Relaxed structures: P-3m1 ZrTe2(0001) on F-43m GaP(111)B

4 cells of ZrTe2(0001) on 4 of GaP(111)B, with [1-210] along [10-1]; the film is strained by −3.7% and −3.7% in the plane and +2.9% along its normal. The learned potential PET-MAD placed the film on the substrate, for up to three pairs of terminations. DFT then relaxed up to 6 Å on each side of the interface, with the rest of the substrate held and the rest of the film rigid, and the same atoms of each slab alone.

The interface (32 Ga, 32 P, 16 Te and 8 Zr atoms), relaxed in r2SCAN+rVV10:
88
Lattice="7.6854 0 0 -3.8427 6.6558 0 0 0 50.4" pbc="T T F"
Ga 1.921 1.27 7.23
Ga 0.139 4.359 7.228
Ga 3.709 4.362 7.228
P -0.211 2.099 7.33
P 4.053 2.099 7.33
P 1.922 5.79 7.332
P -1.918 5.549 7.399
Ga -0.006 2.216 9.721
Ga 3.852 2.216 9.722
Ga 1.924 5.557 9.723
Ga -1.919 5.549 9.81
P 3.851 0.005 10.548
P 7.681 0.006 10.548
P 1.923 3.329 10.536
P 5.765 3.322 10.548
Ga 0 0 12.891
Ga 3.843 0 12.891
Ga -1.921 3.328 12.891
Ga 1.921 3.328 12.891
P 1.921 1.109 13.676
P 5.764 1.109 13.676
P 0 4.437 13.676
P 3.843 4.437 13.676
Ga 1.921 1.109 16.029
Ga 5.764 1.109 16.029
Ga 0 4.437 16.029
Ga 3.843 4.437 16.029
P 0 2.219 16.813
P 3.843 2.219 16.813
P -1.921 5.546 16.813
P 1.921 5.546 16.813
Ga 0 2.219 19.166
Ga 3.843 2.219 19.166
Ga -1.921 5.546 19.166
Ga 1.921 5.546 19.166
P 0 0 19.951
P 3.843 0 19.951
P -1.921 3.328 19.951
P 1.921 3.328 19.951
Ga 0 0 22.304
Ga 3.843 0 22.304
Ga -1.921 3.328 22.304
Ga 1.921 3.328 22.304
P 1.921 1.109 23.088
P 5.764 1.109 23.088
P 0 4.437 23.088
P 3.843 4.437 23.088
Ga 5.766 1.108 25.436
Ga 1.922 1.103 25.46
Ga -0.003 4.438 25.46
Ga 3.849 4.439 25.46
P -0.004 2.212 26.22
P 3.854 2.212 26.217
P -1.917 5.544 26.242
P 1.925 5.553 26.218
Ga -0.108 2.155 28.601
Ga 3.948 2.158 28.598
Ga -1.924 5.547 28.638
Ga 1.922 5.671 28.598
P 1.926 3.326 29.113
P -1.916 3.34 29.459
P -3.823 6.644 29.46
P -0.008 6.644 29.457
Ga 1.934 3.329 31.355
Te 1.934 0.96 32.518
Te 5.778 1.111 32.526
Te -0.118 4.515 32.512
Te 3.985 4.515 32.517
Zr 3.913 0.034 34.446
Zr 7.638 0.037 34.446
Zr 1.936 3.329 34.363
Zr 5.778 3.264 34.446
Te 0.045 2.239 36.247
Te 3.824 2.239 36.249
Te -1.906 5.547 36.197
Te 1.934 5.511 36.247
Te 1.92 1.122 39.41
Te 5.763 1.122 39.41
Te -0.001 4.45 39.41
Te 3.841 4.45 39.41
Zr 0.007 0.006 41.25
Zr 3.85 0.006 41.25
Zr -1.914 3.334 41.25
Zr 1.929 3.334 41.25
Te 0.002 2.235 43.093
Te 3.845 2.235 43.093
Te -1.919 5.562 43.093
Te 1.923 5.562 43.093

The strained slab of P-3m1 ZrTe2(0001) alone (16 Te and 8 Zr atoms), relaxed in r2SCAN+rVV10:
24
Lattice="7.6854 0 0 -3.8427 6.6558 0 0 0 24" pbc="T T F"
Te 1.948 1.108 6.681
Te 5.791 1.109 6.681
Te 0.026 4.437 6.681
Te 3.87 4.437 6.681
Zr -1.898 3.317 8.526
Zr 1.945 3.32 8.524
Zr -3.816 6.647 8.526
Zr 0.026 6.646 8.527
Te 0.027 2.222 10.366
Te 3.869 2.222 10.366
Te -1.895 5.55 10.367
Te 1.948 5.549 10.366
Te 1.949 1.113 13.636
Te 5.791 1.113 13.636
Te 0.027 4.441 13.636
Te 3.87 4.441 13.636
Zr -1.885 3.326 15.476
Zr 1.958 3.326 15.476
Zr -3.807 6.653 15.476
Zr 0.036 6.653 15.476
Te 0.031 2.226 17.319
Te 3.874 2.226 17.319
Te -1.891 5.554 17.319
Te 1.952 5.554 17.319

The interface (32 Ga, 32 P, 16 Te and 8 Zr atoms), relaxed in r2SCAN+rVV10:
88
Lattice="7.6854 0 0 -3.8427 6.6558 0 0 0 51.84" pbc="T T F"
P 3.844 4.443 6.81
Ga 3.846 2.469 8.325
Ga -2.137 5.426 8.332
Ga 2.137 5.429 8.33
P 3.84 0.002 8.796
Ga 0.003 2.227 9.125
P 1.94 3.34 9.419
P 5.75 3.339 9.422
P 3.843 6.647 9.419
Ga 3.841 0.005 11.344
Ga -0.001 0.017 11.755
Ga -1.903 3.321 11.757
Ga 1.908 3.322 11.757
P 1.972 1.081 12.415
P 5.71 1.078 12.415
P 0.001 4.501 12.415
P 3.844 4.438 12.46
Ga 1.921 1.109 14.78
Ga 5.764 1.109 14.78
Ga 0 4.437 14.78
Ga 3.843 4.437 14.78
P 0 2.219 15.565
P 3.843 2.219 15.565
P -1.921 5.546 15.565
P 1.921 5.546 15.565
Ga 0 2.219 17.918
Ga 3.843 2.219 17.918
Ga -1.921 5.546 17.918
Ga 1.921 5.546 17.918
P 0 0 18.703
P 3.843 0 18.703
P -1.921 3.328 18.703
P 1.921 3.328 18.703
Ga 0 0 21.056
Ga 3.843 0 21.056
Ga -1.921 3.328 21.056
Ga 1.921 3.328 21.056
P 1.921 1.109 21.84
P 5.764 1.109 21.84
P 0 4.437 21.84
P 3.843 4.437 21.84
Ga 1.921 1.109 24.193
Ga 5.764 1.109 24.193
Ga 0 4.437 24.193
Ga 3.843 4.437 24.193
P 0 2.219 24.978
P 3.843 2.219 24.978
P -1.921 5.546 24.978
P 1.921 5.546 24.978
Ga -0.001 2.198 27.335
Ga 3.842 2.217 27.344
Ga -1.939 5.553 27.335
Ga 1.936 5.553 27.335
P -1.9 3.339 28.128
P 1.898 3.338 28.127
P -0.001 6.628 28.127
P 3.841 6.654 28.105
Ga 3.837 0.446 30.429
Ga 2.305 3.101 30.429
Ga 5.371 3.102 30.429
Ga 3.839 6.652 30.452
P 1.864 1.077 31.436
P 5.811 1.077 31.434
P 3.838 4.494 31.436
Te 0.004 2.208 34.393
Te 3.845 2.204 34.394
Te -1.913 5.528 34.393
Te 1.92 5.528 34.393
Zr 1.93 3.309 36.234
Zr 5.766 3.308 36.233
Zr 0.006 6.643 36.233
Zr 3.849 6.638 36.214
Te 1.921 1.089 38.074
Te 5.775 1.089 38.073
Te 0.004 4.421 38.082
Te 3.848 4.426 38.073
Te 0.023 2.195 41.295
Te 3.866 2.195 41.295
Te -1.898 5.523 41.295
Te 1.944 5.523 41.295
Zr -1.899 3.294 43.135
Zr 1.943 3.294 43.135
Zr -3.821 6.622 43.135
Zr 0.022 6.622 43.135
Te 1.949 1.085 44.978
Te 5.792 1.085 44.978
Te 0.028 4.413 44.978
Te 3.871 4.413 44.978
